Relaxed structures: bilayer CoNiTe4

The layers stand free in vacuum.

One layer alone (CoNiTe4), relaxed in r2SCAN+rVV10:
6
Lattice="3.7464 0 0 0 6.5097 0 0 0 22.68" pbc="T T F"
Te 0 2.246 12.784
Te 1.873 5.55 12.755
Co 0 0.102 14.123
Ni 1.873 3.357 14.125
Te 1.873 1.162 15.492
Te 0 4.469 15.465
